Relaxed structures from a DFT study of C on Ge's site next to interstitial H in Ge (Fd-3m); at the measured lattice

They can include metastable forms, forms that only their symmetry keeps from distorting, and reference structures, such as a clean host or a free molecule. Many lattices were held, and may come from another functional. Learned potentials proposed many of the starting structures, and made any amorphous part.

A supercell with the defect (1 C, 215 Ge and 1 H atoms, charge -1), relaxed in r2SCAN:
217
Lattice="-16.9712 0.0001 0 -0.0001 16.9732 0 0 0 -16.9735" pbc="T T T"
Ge -2.022 9.293 -16.499
Ge -16.447 11.84 -16.437
Ge -16.263 0.695 -16.262
Ge -10.603 0.711 -16.263
Ge -4.94 0.693 -16.266
Ge -13.442 3.541 -16.267
Ge -7.783 3.532 -16.268
Ge -2.12 3.536 -16.271
Ge -4.971 6.344 -16.271
Ge -16.269 6.366 -16.271
Ge -10.621 6.375 -16.266
Ge -7.778 9.195 -16.271
Ge -10.619 12.023 -16.262
Ge -4.949 12.018 -16.272
Ge -7.773 14.845 -16.267
Ge -13.43 14.857 -16.25
Ge -13.47 9.24 -16.232
Ge -2.075 14.817 -16.232
Ge -12.014 2.135 -14.852
Ge -6.352 2.122 -14.861
Ge -0.703 2.121 -14.857
Ge -14.85 4.96 -14.855
Ge -9.192 4.963 -14.861
Ge -3.528 4.961 -14.86
Ge -12.037 7.798 -14.861
Ge -6.353 7.787 -14.86
Ge -0.678 7.88 -14.945
Ge -9.193 10.612 -14.858
Ge -3.435 10.638 -14.945
Ge -14.879 10.731 -14.888
Ge -6.355 13.437 -14.855
Ge -0.584 13.408 -14.889
Ge -9.179 16.273 -14.852
Ge -3.518 16.25 -14.861
Ge -12.011 13.451 -14.837
Ge -14.836 16.276 -14.837
Ge -2.105 6.434 -13.505
Ge -16.227 9.24 -13.474
Ge -4.881 9.21 -13.505
Ge -2.075 12.06 -13.474
Ge -13.431 0.723 -13.429
Ge -7.767 0.712 -13.436
Ge -2.114 0.699 -13.44
Ge -16.265 3.543 -13.442
Ge -10.602 3.548 -13.436
Ge -4.938 3.54 -13.444
Ge -13.438 6.376 -13.439
Ge -7.774 6.377 -13.444
Ge -10.615 9.201 -13.441
Ge -13.429 12.036 -13.425
Ge -7.772 12.021 -13.443
Ge -4.939 14.849 -13.439
Ge -16.251 14.858 -13.425
Ge -10.591 14.856 -13.43
Ge -0.71 4.989 -12.063
Ge -6.326 10.606 -12.063
Ge -14.849 2.137 -12.016
Ge -9.188 2.126 -12.025
Ge -3.527 2.12 -12.032
Ge -12.021 4.962 -12.025
Ge -6.362 4.953 -12.036
Ge -14.857 7.798 -12.04
Ge -9.194 7.788 -12.032
Ge -3.523 7.792 -12.043
Ge -12.016 10.624 -12.021
Ge -0.7 10.615 -12.047
Ge -9.177 13.438 -12.017
Ge -3.517 13.429 -12.041
Ge -14.833 13.454 -12.01
Ge -12.015 16.272 -12.018
Ge -6.353 16.266 -12.025
Ge -0.692 16.272 -12.021
Ge -16.26 0.713 -10.601
Ge -10.603 0.711 -10.603
Ge -4.941 0.707 -10.608
Ge -13.435 3.55 -10.6
Ge -7.775 3.539 -10.611
Ge -2.115 3.549 -10.63
Ge -16.264 6.377 -10.622
Ge -10.607 6.374 -10.608
Ge -4.945 6.37 -10.629
Ge -13.439 9.201 -10.616
Ge -7.766 9.2 -10.631
Ge -2.111 9.204 -10.623
Ge -16.262 12.025 -10.618
Ge -10.602 12.027 -10.601
Ge -4.938 12.023 -10.622
Ge -2.115 14.848 -10.616
Ge -13.429 14.858 -10.588
Ge -7.765 14.852 -10.601
Ge -12.023 2.126 -9.19
Ge -6.363 2.119 -9.198
Ge -0.708 2.123 -9.197
Ge -3.537 4.95 -9.211
Ge -14.857 4.965 -9.194
Ge -9.195 4.952 -9.198
Ge -12.029 7.787 -9.197
Ge -6.365 7.778 -9.212
Ge -0.707 7.785 -9.204
Ge -14.853 10.612 -9.196
Ge -9.191 10.607 -9.197
Ge -3.53 10.608 -9.204
Ge -12.013 13.438 -9.179
Ge -6.35 13.43 -9.195
Ge -0.703 13.434 -9.197
Ge -14.848 16.275 -9.179
Ge -9.189 16.264 -9.19
Ge -3.528 16.259 -9.198
Ge -13.435 0.713 -7.763
Ge -7.777 0.704 -7.776
Ge -2.117 0.687 -7.768
Ge -16.265 3.531 -7.782
Ge -10.61 3.538 -7.776
Ge -4.948 3.53 -7.786
Ge -13.442 6.378 -7.773
Ge -7.784 6.367 -7.786
Ge -2.126 6.36 -7.795
Ge -16.27 9.196 -7.778
Ge -10.628 9.199 -7.768
Ge -4.955 9.19 -7.795
Ge -13.442 12.02 -7.771
Ge -7.784 12.022 -7.783
Ge -2.12 12.017 -7.779
Ge -16.267 14.846 -7.771
Ge -4.937 14.845 -7.773
Ge -10.601 14.852 -7.763
Ge -14.857 2.123 -6.351
Ge -9.196 2.118 -6.363
Ge -3.538 2.106 -6.369
Ge -6.371 4.944 -6.373
Ge -0.717 4.939 -6.379
Ge -12.033 4.951 -6.365
Ge -14.858 7.788 -6.355
Ge -9.209 7.777 -6.369
Ge -3.544 7.771 -6.382
Ge -6.376 10.599 -6.379
Ge -0.717 10.599 -6.358
Ge -14.852 13.436 -6.358
Ge -9.192 13.43 -6.351
Ge -3.527 13.429 -6.355
Ge -12.023 16.265 -6.352
Ge -6.364 16.255 -6.365
Ge -12.058 10.603 -6.331
Ge -0.713 16.23 -6.331
Ge -2.127 3.521 -4.955
Ge -16.27 6.342 -4.97
Ge -4.959 6.356 -4.959
Ge -7.794 9.188 -4.955
Ge -2.142 9.174 -4.958
Ge -4.973 12.017 -4.971
Ge -16.266 0.693 -4.939
Ge -10.609 0.706 -4.938
Ge -4.947 0.687 -4.947
Ge -13.442 3.54 -4.935
Ge -7.785 3.53 -4.948
Ge -10.627 6.368 -4.947
Ge -13.501 9.206 -4.882
Ge -16.269 12.018 -4.946
Ge -10.622 12.021 -4.939
Ge -13.44 14.847 -4.937
Ge -7.775 14.845 -4.935
Ge -2.109 14.786 -4.883
Ge -0.699 7.75 -3.565
Ge -3.566 10.617 -3.565
Ge -12.03 2.119 -3.527
Ge -6.367 2.105 -3.538
Ge -0.709 2.114 -3.534
Ge -9.209 4.948 -3.538
Ge -3.544 4.936 -3.545
Ge -14.858 4.962 -3.528
Ge -12.038 7.788 -3.527
Ge -6.38 7.771 -3.546
Ge -9.2 10.607 -3.534
Ge -12.04 13.426 -3.518
Ge -6.353 13.429 -3.528
Ge -14.862 16.248 -3.518
Ge -3.527 16.249 -3.527
Ge -9.196 16.257 -3.527
Ge -14.939 10.629 -3.441
Ge -0.686 13.349 -3.441
Ge -13.442 0.696 -2.112
Ge -7.767 0.685 -2.114
Ge -2.114 0.693 -2.113
Ge -16.271 3.535 -2.118
Ge -10.629 3.547 -2.114
Ge -4.956 3.52 -2.126
Ge -13.504 6.434 -2.106
Ge -7.794 6.359 -2.126
Ge -2.144 6.357 -2.138
Ge -10.621 9.201 -2.113
Ge -4.958 9.171 -2.138
Ge -7.78 12.016 -2.119
Ge -13.475 12.054 -2.073
Ge -16.233 14.812 -2.073
Ge -10.618 14.845 -2.112
Ge -4.881 14.783 -2.106
Ge -16.5 9.282 -2.034
Ge -2.033 11.786 -2.034
H -1.94 9.375 -1.943
C -1.301 10.014 -1.309
Ge -14.855 2.12 -0.704
Ge -9.193 2.122 -0.708
Ge -3.531 2.115 -0.709
Ge -6.375 4.94 -0.719
Ge -12.059 4.988 -0.711
Ge -0.717 4.958 -0.719
Ge -9.199 7.784 -0.71
Ge -3.561 7.754 -0.692
Ge -14.94 7.881 -0.682
Ge -12.041 10.613 -0.704
Ge -6.356 10.598 -0.72
Ge -3.434 13.347 -0.682
Ge -9.194 13.432 -0.704
Ge -6.327 16.228 -0.711
Ge -0.702 16.246 -0.704
Ge -12.02 16.268 -0.692
Ge -14.887 13.4 -0.584
